Relaxed structures from a DFT study of the reaction SiH3* → SiH2* + H* (decomposition of an adsorbed fragment; the group's H moves to a surface Si atom that is three or more bonds from its site, and its Si atom bonds to a surface Ge atom that is bonded to its site) at the two atoms of one dimer (Si-SiH3 and Ge-H) on otherwise clean Si(001)-2×1

They can include metastable forms and reference structures, such as a clean host or a free molecule. Learned potentials proposed many of the starting structures, and made any amorphous part.

A slab (GeH36Si112), relaxed in r2SCAN+rVV10 with the first 64 atoms held:
149
Lattice="15.3748 0 0 0 15.3748 0 0 0 25" pbc="T T F"
H 1.922 0.789 6
H 5.766 0.789 6
H 9.609 0.789 6
H 13.453 0.789 6
H 1.922 3.055 6
H 5.766 3.055 6
H 9.609 3.055 6
H 13.453 3.055 6
H 1.922 4.633 6
H 5.766 4.633 6
H 9.609 4.633 6
H 13.453 4.633 6
H 1.922 6.899 6
H 5.766 6.899 6
H 9.609 6.899 6
H 13.453 6.899 6
H 1.922 8.476 6
H 5.766 8.476 6
H 9.609 8.476 6
H 13.453 8.476 6
H 1.922 10.742 6
H 5.766 10.742 6
H 9.609 10.742 6
H 13.453 10.742 6
H 1.922 12.32 6
H 5.766 12.32 6
H 9.609 12.32 6
H 13.453 12.32 6
H 1.922 14.586 6
H 5.766 14.586 6
H 9.609 14.586 6
H 13.453 14.586 6
Si 1.922 1.922 6.968
Si 5.766 1.922 6.968
Si 9.609 1.922 6.968
Si 13.453 1.922 6.968
Si 1.922 5.766 6.968
Si 5.766 5.766 6.968
Si 9.609 5.766 6.968
Si 13.453 5.766 6.968
Si 1.922 9.609 6.968
Si 5.766 9.609 6.968
Si 9.609 9.609 6.968
Si 13.453 9.609 6.968
Si 1.922 13.453 6.968
Si 5.766 13.453 6.968
Si 9.609 13.453 6.968
Si 13.453 13.453 6.968
Si 0 1.922 8.327
Si 3.844 1.922 8.327
Si 7.687 1.922 8.327
Si 11.531 1.922 8.327
Si 0 5.766 8.327
Si 3.844 5.766 8.327
Si 7.687 5.766 8.327
Si 11.531 5.766 8.327
Si 0 9.609 8.327
Si 3.844 9.609 8.327
Si 7.687 9.609 8.327
Si 11.531 9.609 8.327
Si 0 13.453 8.327
Si 3.844 13.453 8.327
Si 7.687 13.453 8.327
Si 11.531 13.453 8.327
Si 3.908 0 9.681
Si 7.674 0 9.685
Si 11.596 0 9.682
Si 15.357 0 9.688
Si 3.863 3.843 9.685
Si 7.63 3.844 9.687
Si 11.545 3.842 9.687
Si 15.314 3.841 9.679
Si 3.906 7.687 9.682
Si 7.661 7.687 9.679
Si 11.589 7.687 9.679
Si 15.358 7.687 9.686
Si 3.863 11.531 9.685
Si 7.63 11.531 9.687
Si 11.546 11.533 9.687
Si 15.314 11.534 9.68
Si 1.954 0 10.94
Si 9.644 0 10.942
Si 1.892 3.843 10.938
Si 1.952 7.687 10.941
Si 9.63 7.687 10.928
Si 1.892 11.531 10.939
Si 9.584 3.847 10.957
Si 9.584 11.528 10.957
Si 5.794 0 11.139
Si 13.479 0 11.147
Si 5.739 3.847 11.142
Si 13.427 3.833 11.134
Si 5.788 7.687 11.143
Si 13.474 7.688 11.136
Si 5.739 11.528 11.142
Si 13.427 11.542 11.135
Si 1.922 1.922 12.266
Si 9.609 1.917 12.278
Si 1.921 5.764 12.267
Si 9.576 5.779 12.261
Si 1.922 9.611 12.268
Si 9.578 9.596 12.26
Si 1.922 13.453 12.265
Si 9.609 13.457 12.277
Si 5.763 1.922 12.545
Si 13.465 5.757 12.533
Si 13.464 9.618 12.533
Si 5.763 13.454 12.545
Si 13.449 1.92 12.56
Si 5.771 5.765 12.553
Si 5.772 9.61 12.552
Si 13.449 13.455 12.561
Si 3.738 1.817 13.8
Si 11.421 1.794 13.824
Si 0.109 2.026 13.805
Si 7.785 2.02 13.805
Si 0.107 5.651 13.802
Si 7.805 5.715 13.796
Si 11.422 5.781 13.75
Si 3.739 5.873 13.799
Si 3.741 9.504 13.799
Si 11.421 9.595 13.751
Si 0.106 9.722 13.802
Si 7.806 9.659 13.794
Si 0.109 13.347 13.805
Si 7.785 13.353 13.805
Si 3.737 13.561 13.8
Si 11.421 13.581 13.824
Si 1.003 -0.001 14.536
Si 2.854 3.846 14.537
Si 10.489 3.797 14.535
Si 0.983 7.686 14.528
Si 2.855 11.531 14.536
Si 10.488 11.578 14.536
Si 8.668 -0.001 14.552
Si 8.296 7.688 15
Ge 10.738 7.687 15.041
Si 8.278 3.86 15.225
Si 8.276 11.514 15.226
Si 3.226 0.001 15.262
Si 10.892 0 15.292
Si 0.629 3.84 15.265
Si 3.203 7.688 15.251
Si 0.631 11.533 15.264
H 11.339 7.688 16.454
Si 7.55 7.713 17.217
H 6.069 7.838 17.249
H 7.95 6.455 17.896
H 8.155 8.865 17.932

A slab (GeH36Si112), relaxed in r2SCAN+rVV10 with the first 64 atoms held:
149
Lattice="15.3748 0 0 0 15.3748 0 0 0 25" pbc="T T F"
H 1.922 0.789 6
H 5.766 0.789 6
H 9.609 0.789 6
H 13.453 0.789 6
H 1.922 3.055 6
H 5.766 3.055 6
H 9.609 3.055 6
H 13.453 3.055 6
H 1.922 4.633 6
H 5.766 4.633 6
H 9.609 4.633 6
H 13.453 4.633 6
H 1.922 6.899 6
H 5.766 6.899 6
H 9.609 6.899 6
H 13.453 6.899 6
H 1.922 8.476 6
H 5.766 8.476 6
H 9.609 8.476 6
H 13.453 8.476 6
H 1.922 10.742 6
H 5.766 10.742 6
H 9.609 10.742 6
H 13.453 10.742 6
H 1.922 12.32 6
H 5.766 12.32 6
H 9.609 12.32 6
H 13.453 12.32 6
H 1.922 14.586 6
H 5.766 14.586 6
H 9.609 14.586 6
H 13.453 14.586 6
Si 1.922 1.922 6.968
Si 5.766 1.922 6.968
Si 9.609 1.922 6.968
Si 13.453 1.922 6.968
Si 1.922 5.766 6.968
Si 5.766 5.766 6.968
Si 9.609 5.766 6.968
Si 13.453 5.766 6.968
Si 1.922 9.609 6.968
Si 5.766 9.609 6.968
Si 9.609 9.609 6.968
Si 13.453 9.609 6.968
Si 1.922 13.453 6.968
Si 5.766 13.453 6.968
Si 9.609 13.453 6.968
Si 13.453 13.453 6.968
Si 0 1.922 8.327
Si 3.844 1.922 8.327
Si 7.687 1.922 8.327
Si 11.531 1.922 8.327
Si 0 5.766 8.327
Si 3.844 5.766 8.327
Si 7.687 5.766 8.327
Si 11.531 5.766 8.327
Si 0 9.609 8.327
Si 3.844 9.609 8.327
Si 7.687 9.609 8.327
Si 11.531 9.609 8.327
Si 0 13.453 8.327
Si 3.844 13.453 8.327
Si 7.687 13.453 8.327
Si 11.531 13.453 8.327
Si 3.908 0 9.682
Si 7.672 0 9.686
Si 11.596 0 9.681
Si 15.358 0 9.687
Si 3.864 3.843 9.686
Si 7.63 3.844 9.688
Si 11.544 3.842 9.686
Si 15.315 3.842 9.679
Si 3.907 7.687 9.682
Si 7.661 7.687 9.68
Si 11.588 7.687 9.679
Si 15.358 7.687 9.686
Si 3.864 11.532 9.686
Si 7.63 11.531 9.688
Si 11.545 11.533 9.686
Si 15.315 11.533 9.679
Si 1.954 0 10.942
Si 9.644 0 10.939
Si 1.893 3.843 10.939
Si 1.953 7.688 10.942
Si 9.63 7.687 10.929
Si 1.893 11.532 10.938
Si 9.583 3.847 10.958
Si 9.584 11.528 10.957
Si 5.793 0 11.142
Si 13.48 0 11.143
Si 5.74 3.844 11.146
Si 13.427 3.835 11.131
Si 5.788 7.688 11.144
Si 13.475 7.688 11.135
Si 5.74 11.53 11.145
Si 13.427 11.54 11.131
Si 1.92 1.922 12.268
Si 9.611 1.916 12.276
Si 1.922 5.764 12.266
Si 9.578 5.779 12.262
Si 1.922 9.611 12.267
Si 9.58 9.597 12.261
Si 1.919 13.452 12.267
Si 9.611 13.458 12.276
Si 13.465 5.757 12.53
Si 13.465 9.618 12.53
Si 5.761 1.919 12.552
Si 13.449 1.922 12.552
Si 5.771 5.764 12.555
Si 5.771 9.611 12.554
Si 5.762 13.456 12.553
Si 13.449 13.453 12.553
Si 3.733 1.815 13.807
Si 11.427 1.795 13.818
Si 0.103 2.03 13.802
Si 7.789 2.014 13.808
Si 0.106 5.652 13.799
Si 7.805 5.716 13.796
Si 11.425 5.781 13.751
Si 3.738 5.872 13.801
Si 3.739 9.505 13.802
Si 11.425 9.595 13.752
Si 0.106 9.722 13.8
Si 7.807 9.659 13.794
Si 0.104 13.342 13.803
Si 7.79 13.36 13.807
Si 3.732 13.561 13.806
Si 11.426 13.58 13.818
Si 0.979 -0.001 14.537
Si 2.848 3.846 14.538
Si 10.497 3.797 14.536
Si 0.98 7.687 14.527
Si 2.848 11.53 14.538
Si 10.496 11.578 14.537
Si 8.693 0 14.552
Si 8.299 7.689 15
Ge 10.741 7.688 15.043
Si 8.285 3.858 15.219
Si 8.283 11.516 15.219
Si 3.201 0 15.261
Si 10.92 0 15.293
Si 0.622 3.842 15.265
Si 3.199 7.688 15.251
Si 0.622 11.531 15.268
H 11.343 7.688 16.454
Si 7.528 7.709 17.209
H 6.043 7.795 17.215
H 7.95 6.466 17.903
H 8.09 8.882 17.925

A slab (GeH36Si112), relaxed in r2SCAN+rVV10 with the first 64 atoms held:
149
Lattice="15.3748 0 0 0 15.3748 0 0 0 25" pbc="T T F"
H 1.922 0.789 6
H 5.766 0.789 6
H 9.609 0.789 6
H 13.453 0.789 6
H 1.922 3.055 6
H 5.766 3.055 6
H 9.609 3.055 6
H 13.453 3.055 6
H 1.922 4.633 6
H 5.766 4.633 6
H 9.609 4.633 6
H 13.453 4.633 6
H 1.922 6.899 6
H 5.766 6.899 6
H 9.609 6.899 6
H 13.453 6.899 6
H 1.922 8.476 6
H 5.766 8.476 6
H 9.609 8.476 6
H 13.453 8.476 6
H 1.922 10.742 6
H 5.766 10.742 6
H 9.609 10.742 6
H 13.453 10.742 6
H 1.922 12.32 6
H 5.766 12.32 6
H 9.609 12.32 6
H 13.453 12.32 6
H 1.922 14.586 6
H 5.766 14.586 6
H 9.609 14.586 6
H 13.453 14.586 6
Si 1.922 1.922 6.968
Si 5.766 1.922 6.968
Si 9.609 1.922 6.968
Si 13.453 1.922 6.968
Si 1.922 5.766 6.968
Si 5.766 5.766 6.968
Si 9.609 5.766 6.968
Si 13.453 5.766 6.968
Si 1.922 9.609 6.968
Si 5.766 9.609 6.968
Si 9.609 9.609 6.968
Si 13.453 9.609 6.968
Si 1.922 13.453 6.968
Si 5.766 13.453 6.968
Si 9.609 13.453 6.968
Si 13.453 13.453 6.968
Si 0 1.922 8.327
Si 3.844 1.922 8.327
Si 7.687 1.922 8.327
Si 11.531 1.922 8.327
Si 0 5.766 8.327
Si 3.844 5.766 8.327
Si 7.687 5.766 8.327
Si 11.531 5.766 8.327
Si 0 9.609 8.327
Si 3.844 9.609 8.327
Si 7.687 9.609 8.327
Si 11.531 9.609 8.327
Si 0 13.453 8.327
Si 3.844 13.453 8.327
Si 7.687 13.453 8.327
Si 11.531 13.453 8.327
Si 3.909 0 9.681
Si 7.674 0 9.686
Si 11.597 0 9.682
Si 15.358 0 9.687
Si 3.863 3.843 9.685
Si 7.63 3.844 9.688
Si 11.544 3.842 9.687
Si 15.314 3.841 9.679
Si 3.907 7.687 9.681
Si 7.661 7.687 9.679
Si 11.589 7.687 9.678
Si 15.358 7.687 9.686
Si 3.863 11.532 9.685
Si 7.63 11.531 9.687
Si 11.546 11.533 9.686
Si 15.314 11.533 9.679
Si 1.955 0 10.94
Si 9.644 0 10.941
Si 1.892 3.843 10.939
Si 1.953 7.687 10.941
Si 9.63 7.687 10.928
Si 1.893 11.531 10.939
Si 9.583 3.848 10.959
Si 9.585 11.529 10.956
Si 5.794 0 11.14
Si 13.48 0 11.145
Si 5.74 3.845 11.144
Si 13.427 3.834 11.133
Si 5.788 7.687 11.143
Si 13.475 7.688 11.136
Si 5.74 11.529 11.143
Si 13.427 11.541 11.133
Si 1.922 1.922 12.266
Si 9.611 1.917 12.277
Si 1.922 5.764 12.266
Si 9.576 5.78 12.263
Si 1.924 9.61 12.268
Si 9.58 9.597 12.258
Si 1.922 13.452 12.266
Si 9.611 13.458 12.277
Si 5.763 1.92 12.549
Si 13.464 5.758 12.532
Si 13.464 9.618 12.533
Si 5.763 13.455 12.549
Si 13.449 1.921 12.556
Si 5.771 5.764 12.553
Si 5.772 9.61 12.552
Si 13.449 13.454 12.557
Si 3.736 1.816 13.804
Si 11.425 1.794 13.822
Si 0.107 2.028 13.803
Si 7.787 2.018 13.806
Si 0.106 5.652 13.8
Si 7.804 5.716 13.798
Si 11.423 5.782 13.751
Si 3.739 5.872 13.8
Si 3.741 9.503 13.801
Si 11.422 9.594 13.752
Si 0.107 9.721 13.801
Si 7.808 9.66 13.791
Si 0.107 13.345 13.803
Si 7.788 13.356 13.806
Si 3.736 13.56 13.803
Si 11.424 13.58 13.822
Si 0.993 0 14.536
Si 2.853 3.845 14.538
Si 10.494 3.797 14.536
Si 0.983 7.686 14.528
Si 2.854 11.53 14.537
Si 10.492 11.578 14.537
Si 8.68 -0.001 14.552
Si 8.295 7.691 15
Ge 10.737 7.687 15.043
Si 8.283 3.859 15.222
Si 8.28 11.514 15.223
Si 3.217 0 15.264
Si 10.906 0 15.293
Si 0.628 3.841 15.264
Si 3.203 7.687 15.253
Si 0.629 11.532 15.264
H 11.339 7.689 16.455
Si 7.523 7.752 17.208
H 6.06 8.018 17.214
H 7.787 6.455 17.88
H 8.219 8.835 17.948

A slab (GeH36Si112), relaxed in r2SCAN+rVV10 with the first 64 atoms held:
149
Lattice="15.3748 0 0 0 15.3748 0 0 0 25" pbc="T T F"
H 1.922 0.789 6
H 5.766 0.789 6
H 9.609 0.789 6
H 13.453 0.789 6
H 1.922 3.055 6
H 5.766 3.055 6
H 9.609 3.055 6
H 13.453 3.055 6
H 1.922 4.633 6
H 5.766 4.633 6
H 9.609 4.633 6
H 13.453 4.633 6
H 1.922 6.899 6
H 5.766 6.899 6
H 9.609 6.899 6
H 13.453 6.899 6
H 1.922 8.476 6
H 5.766 8.476 6
H 9.609 8.476 6
H 13.453 8.476 6
H 1.922 10.742 6
H 5.766 10.742 6
H 9.609 10.742 6
H 13.453 10.742 6
H 1.922 12.32 6
H 5.766 12.32 6
H 9.609 12.32 6
H 13.453 12.32 6
H 1.922 14.586 6
H 5.766 14.586 6
H 9.609 14.586 6
H 13.453 14.586 6
Si 1.922 1.922 6.968
Si 5.766 1.922 6.968
Si 9.609 1.922 6.968
Si 13.453 1.922 6.968
Si 1.922 5.766 6.968
Si 5.766 5.766 6.968
Si 9.609 5.766 6.968
Si 13.453 5.766 6.968
Si 1.922 9.609 6.968
Si 5.766 9.609 6.968
Si 9.609 9.609 6.968
Si 13.453 9.609 6.968
Si 1.922 13.453 6.968
Si 5.766 13.453 6.968
Si 9.609 13.453 6.968
Si 13.453 13.453 6.968
Si 0 1.922 8.327
Si 3.844 1.922 8.327
Si 7.687 1.922 8.327
Si 11.531 1.922 8.327
Si 0 5.766 8.327
Si 3.844 5.766 8.327
Si 7.687 5.766 8.327
Si 11.531 5.766 8.327
Si 0 9.609 8.327
Si 3.844 9.609 8.327
Si 7.687 9.609 8.327
Si 11.531 9.609 8.327
Si 0 13.453 8.327
Si 3.844 13.453 8.327
Si 7.687 13.453 8.327
Si 11.531 13.453 8.327
Si 3.903 0.004 9.688
Si 7.655 0.005 9.688
Si 11.542 0.007 9.712
Si 15.333 0 9.699
Si 3.876 3.839 9.688
Si 7.665 3.835 9.684
Si 11.581 3.829 9.657
Si 15.335 3.844 9.679
Si 3.889 7.694 9.662
Si 7.665 7.69 9.664
Si 11.587 7.702 9.669
Si 15.331 7.69 9.685
Si 3.878 11.526 9.703
Si 7.654 11.531 9.692
Si 11.537 11.525 9.692
Si 15.316 11.528 9.683
Si 1.943 0 10.94
Si 9.644 3.798 10.923
Si 1.935 7.685 10.92
Si 9.628 7.713 10.908
Si 9.577 0.036 11.002
Si 1.907 3.843 10.958
Si 1.895 11.532 10.956
Si 9.59 11.507 10.996
Si 5.765 3.807 11.122
Si 13.451 3.83 11.112
Si 5.772 7.699 11.09
Si 13.454 7.692 11.149
Si 13.426 11.537 11.128
Si 5.785 0.017 11.153
Si 13.442 0.006 11.162
Si 5.776 11.543 11.156
Si 9.747 5.761 12.114
Si 1.925 1.918 12.282
Si 1.941 5.79 12.275
Si 1.907 9.583 12.265
Si 9.592 9.569 12.327
Si 1.918 13.457 12.283
Si 9.589 13.455 12.283
Si 9.569 1.955 12.369
Si 5.808 5.763 12.437
Si 13.429 5.742 12.511
Si 5.81 9.595 12.533
Si 13.39 9.627 12.546
Si 5.814 1.927 12.601
Si 13.421 1.938 12.56
Si 13.422 13.447 12.553
Si 5.782 13.471 12.563
Si 7.908 5.742 13.471
Si 11.421 5.661 13.745
Si 3.822 5.788 13.745
Si 3.773 9.587 13.742
Si 3.758 1.8 13.8
Si 0.09 2.023 13.791
Si 0.069 5.628 13.764
Si 0.052 9.73 13.773
Si 11.377 9.669 13.836
Si 0.082 13.356 13.797
Si 11.396 13.377 13.808
Si 3.75 13.588 13.812
Si 7.795 13.579 13.836
Si 7.804 1.969 13.948
Si 11.421 2.071 13.861
Si 7.77 9.476 13.898
Si 0.974 0.002 14.538
Si 2.864 3.812 14.529
Si 2.841 11.576 14.527
Si 10.547 0.045 14.56
Si 0.771 7.678 14.552
Si 8.672 11.537 14.58
Si 8.478 4.042 14.993
Si 8.418 7.443 15.005
Ge 10.86 7.626 14.988
Si 3.121 7.681 14.957
Si 0.64 3.841 15.234
Si 10.895 3.921 15.25
Si 0.621 11.53 15.231
Si 10.889 11.537 15.22
Si 3.199 0.011 15.271
Si 8.332 0.037 15.256
H 6.109 5.745 16.313
H 11.389 7.581 16.431
H 3.483 7.689 16.402
Si 7.597 5.724 16.476
H 7.889 5.761 17.938

A slab (GeH36Si112), relaxed in r2SCAN+rVV10 with the first 64 atoms held:
149
Lattice="15.3748 0 0 0 15.3748 0 0 0 25" pbc="T T F"
H 1.922 0.789 6
H 5.766 0.789 6
H 9.609 0.789 6
H 13.453 0.789 6
H 1.922 3.055 6
H 5.766 3.055 6
H 9.609 3.055 6
H 13.453 3.055 6
H 1.922 4.633 6
H 5.766 4.633 6
H 9.609 4.633 6
H 13.453 4.633 6
H 1.922 6.899 6
H 5.766 6.899 6
H 9.609 6.899 6
H 13.453 6.899 6
H 1.922 8.476 6
H 5.766 8.476 6
H 9.609 8.476 6
H 13.453 8.476 6
H 1.922 10.742 6
H 5.766 10.742 6
H 9.609 10.742 6
H 13.453 10.742 6
H 1.922 12.32 6
H 5.766 12.32 6
H 9.609 12.32 6
H 13.453 12.32 6
H 1.922 14.586 6
H 5.766 14.586 6
H 9.609 14.586 6
H 13.453 14.586 6
Si 1.922 1.922 6.968
Si 5.766 1.922 6.968
Si 9.609 1.922 6.968
Si 13.453 1.922 6.968
Si 1.922 5.766 6.968
Si 5.766 5.766 6.968
Si 9.609 5.766 6.968
Si 13.453 5.766 6.968
Si 1.922 9.609 6.968
Si 5.766 9.609 6.968
Si 9.609 9.609 6.968
Si 13.453 9.609 6.968
Si 1.922 13.453 6.968
Si 5.766 13.453 6.968
Si 9.609 13.453 6.968
Si 13.453 13.453 6.968
Si 0 1.922 8.327
Si 3.844 1.922 8.327
Si 7.687 1.922 8.327
Si 11.531 1.922 8.327
Si 0 5.766 8.327
Si 3.844 5.766 8.327
Si 7.687 5.766 8.327
Si 11.531 5.766 8.327
Si 0 9.609 8.327
Si 3.844 9.609 8.327
Si 7.687 9.609 8.327
Si 11.531 9.609 8.327
Si 0 13.453 8.327
Si 3.844 13.453 8.327
Si 7.687 13.453 8.327
Si 11.531 13.453 8.327
Si 3.896 0.003 9.683
Si 7.649 0.005 9.689
Si 11.545 0.007 9.709
Si 15.34 -0.001 9.693
Si 3.872 3.834 9.681
Si 7.656 3.836 9.683
Si 11.589 3.831 9.659
Si 15.347 3.842 9.677
Si 3.874 7.694 9.664
Si 7.653 7.689 9.667
Si 11.591 7.702 9.672
Si 15.338 7.691 9.683
Si 3.875 11.53 9.7
Si 7.651 11.531 9.698
Si 11.547 11.523 9.698
Si 15.325 11.53 9.686
Si 1.942 -0.001 10.941
Si 9.641 3.808 10.911
Si 1.929 7.69 10.935
Si 9.623 7.722 10.902
Si 9.578 0.028 10.997
Si 1.918 3.847 10.958
Si 1.903 11.53 10.96
Si 9.594 11.508 10.997
Si 5.755 3.811 11.121
Si 13.462 3.839 11.112
Si 5.757 7.703 11.092
Si 13.462 7.702 11.148
Si 13.436 11.526 11.14
Si 5.775 0.01 11.151
Si 5.769 11.538 11.159
Si 13.447 15.37 11.152
Si 9.719 5.767 12.115
Si 1.923 1.917 12.273
Si 9.547 1.964 12.345
Si 1.915 5.78 12.268
Si 1.879 9.597 12.27
Si 9.587 9.571 12.333
Si 1.917 13.459 12.28
Si 9.587 13.455 12.294
Si 5.758 5.766 12.441
Si 13.461 1.932 12.537
Si 13.499 5.752 12.511
Si 5.771 9.593 12.544
Si 5.775 1.921 12.591
Si 13.428 9.622 12.572
Si 13.437 13.444 12.557
Si 5.759 13.467 12.567
Si 7.868 5.758 13.463
Si 11.46 5.753 13.692
Si 3.733 1.795 13.815
Si 0.105 2.021 13.801
Si 11.438 1.974 13.801
Si 0.127 5.695 13.786
Si 3.77 5.801 13.756
Si 3.729 9.571 13.754
Si 0.094 9.675 13.799
Si 11.387 9.669 13.827
Si 0.091 13.353 13.807
Si 11.408 13.355 13.817
Si 3.73 13.582 13.822
Si 7.779 13.565 13.832
Si 7.773 1.931 13.923
Si 7.748 9.481 13.89
Si 2.827 3.811 14.523
Si 2.814 11.569 14.531
Si 0.979 15.372 14.546
Si 8.666 11.529 14.582
Si 10.503 15.367 14.566
Si 10.74 3.907 14.916
Si 0.676 7.684 14.893
Si 8.353 4.026 14.978
Si 8.403 7.45 14.999
Ge 10.841 7.648 15.003
Si 3.058 7.683 14.996
Si 0.615 3.855 15.222
Si 0.604 11.519 15.223
Si 10.884 11.521 15.224
Si 3.202 0.004 15.29
Si 8.294 0.023 15.266
H 6.109 5.754 16.376
H 11.38 7.566 16.439
H 3.617 7.688 16.378
Si 7.599 5.744 16.489
H 7.951 5.743 17.938

A slab (GeH36Si112), relaxed in r2SCAN+rVV10 with the first 64 atoms held:
149
Lattice="15.3748 0 0 0 15.3748 0 0 0 25" pbc="T T F"
H 1.922 0.789 6
H 5.766 0.789 6
H 9.609 0.789 6
H 13.453 0.789 6
H 1.922 3.055 6
H 5.766 3.055 6
H 9.609 3.055 6
H 13.453 3.055 6
H 1.922 4.633 6
H 5.766 4.633 6
H 9.609 4.633 6
H 13.453 4.633 6
H 1.922 6.899 6
H 5.766 6.899 6
H 9.609 6.899 6
H 13.453 6.899 6
H 1.922 8.476 6
H 5.766 8.476 6
H 9.609 8.476 6
H 13.453 8.476 6
H 1.922 10.742 6
H 5.766 10.742 6
H 9.609 10.742 6
H 13.453 10.742 6
H 1.922 12.32 6
H 5.766 12.32 6
H 9.609 12.32 6
H 13.453 12.32 6
H 1.922 14.586 6
H 5.766 14.586 6
H 9.609 14.586 6
H 13.453 14.586 6
Si 1.922 1.922 6.968
Si 5.766 1.922 6.968
Si 9.609 1.922 6.968
Si 13.453 1.922 6.968
Si 1.922 5.766 6.968
Si 5.766 5.766 6.968
Si 9.609 5.766 6.968
Si 13.453 5.766 6.968
Si 1.922 9.609 6.968
Si 5.766 9.609 6.968
Si 9.609 9.609 6.968
Si 13.453 9.609 6.968
Si 1.922 13.453 6.968
Si 5.766 13.453 6.968
Si 9.609 13.453 6.968
Si 13.453 13.453 6.968
Si 0 1.922 8.327
Si 3.844 1.922 8.327
Si 7.687 1.922 8.327
Si 11.531 1.922 8.327
Si 0 5.766 8.327
Si 3.844 5.766 8.327
Si 7.687 5.766 8.327
Si 11.531 5.766 8.327
Si 0 9.609 8.327
Si 3.844 9.609 8.327
Si 7.687 9.609 8.327
Si 11.531 9.609 8.327
Si 0 13.453 8.327
Si 3.844 13.453 8.327
Si 7.687 13.453 8.327
Si 11.531 13.453 8.327
Si 3.903 0.001 9.683
Si 7.665 0.008 9.698
Si 11.548 0.008 9.717
Si 3.869 3.835 9.674
Si 7.639 3.839 9.678
Si 11.582 3.831 9.657
Si 15.339 3.84 9.667
Si 3.889 7.695 9.663
Si 7.659 7.689 9.671
Si 11.594 7.701 9.674
Si 15.356 7.691 9.684
Si 3.876 11.529 9.7
Si 7.649 11.532 9.707
Si 11.539 11.523 9.701
Si 15.315 11.53 9.68
Si 15.345 15.372 9.69
Si 1.909 3.842 10.937
Si 9.626 3.815 10.898
Si 1.949 7.692 10.939
Si 9.633 7.753 10.912
Si 1.894 11.531 10.94
Si 1.945 15.368 10.94
Si 9.596 0.018 11.032
Si 9.592 11.523 11.009
Si 5.742 3.817 11.125
Si 13.457 3.833 11.103
Si 5.764 7.712 11.1
Si 13.477 7.708 11.136
Si 13.431 11.524 11.137
Si 5.783 15.369 11.15
Si 13.457 15.354 11.15
Si 5.76 11.528 11.172
Si 9.685 5.776 12.097
Si 1.922 1.92 12.26
Si 1.943 5.766 12.259
Si 1.911 9.61 12.271
Si 9.574 9.59 12.347
Si 1.916 13.45 12.273
Si 9.579 13.451 12.346
Si 9.535 1.995 12.363
Si 5.725 5.774 12.448
Si 13.493 1.923 12.521
Si 13.522 5.753 12.486
Si 5.76 1.914 12.57
Si 5.772 9.587 12.572
Si 13.425 9.616 12.567
Si 13.437 13.433 12.566
Si 5.777 13.458 12.577
Si 7.838 5.772 13.46
Si 11.479 5.791 13.655
Si 3.727 1.804 13.801
Si 11.492 1.871 13.813
Si 0.122 2.03 13.804
Si 0.134 5.656 13.79
Si 3.757 5.875 13.798
Si 3.731 9.499 13.797
Si 0.091 9.721 13.805
Si 11.389 9.68 13.816
Si 0.097 13.332 13.807
Si 11.424 13.294 13.848
Si 3.735 13.559 13.804
Si 7.738 1.903 13.917
Si 7.766 9.552 13.894
Si 7.79 13.468 13.853
Si 2.865 3.845 14.526
Si 10.591 3.854 14.527
Si 0.991 7.696 14.528
Si 2.855 11.528 14.54
Si 0.98 15.362 14.537
Si 10.481 15.294 14.574
Si 8.272 4.011 14.968
Si 8.372 7.482 14.972
Ge 10.809 7.654 14.994
Si 8.423 11.515 15.055
Si 10.844 11.485 15.239
Si 8.266 15.365 15.215
Si 0.64 3.849 15.262
Si 3.215 7.686 15.257
Si 0.63 11.525 15.268
Si 3.2 15.37 15.263
H 11.368 7.527 16.42
H 7.808 11.532 16.416
H 6.161 5.736 16.462
Si 7.653 5.778 16.497
H 8.091 5.745 17.921
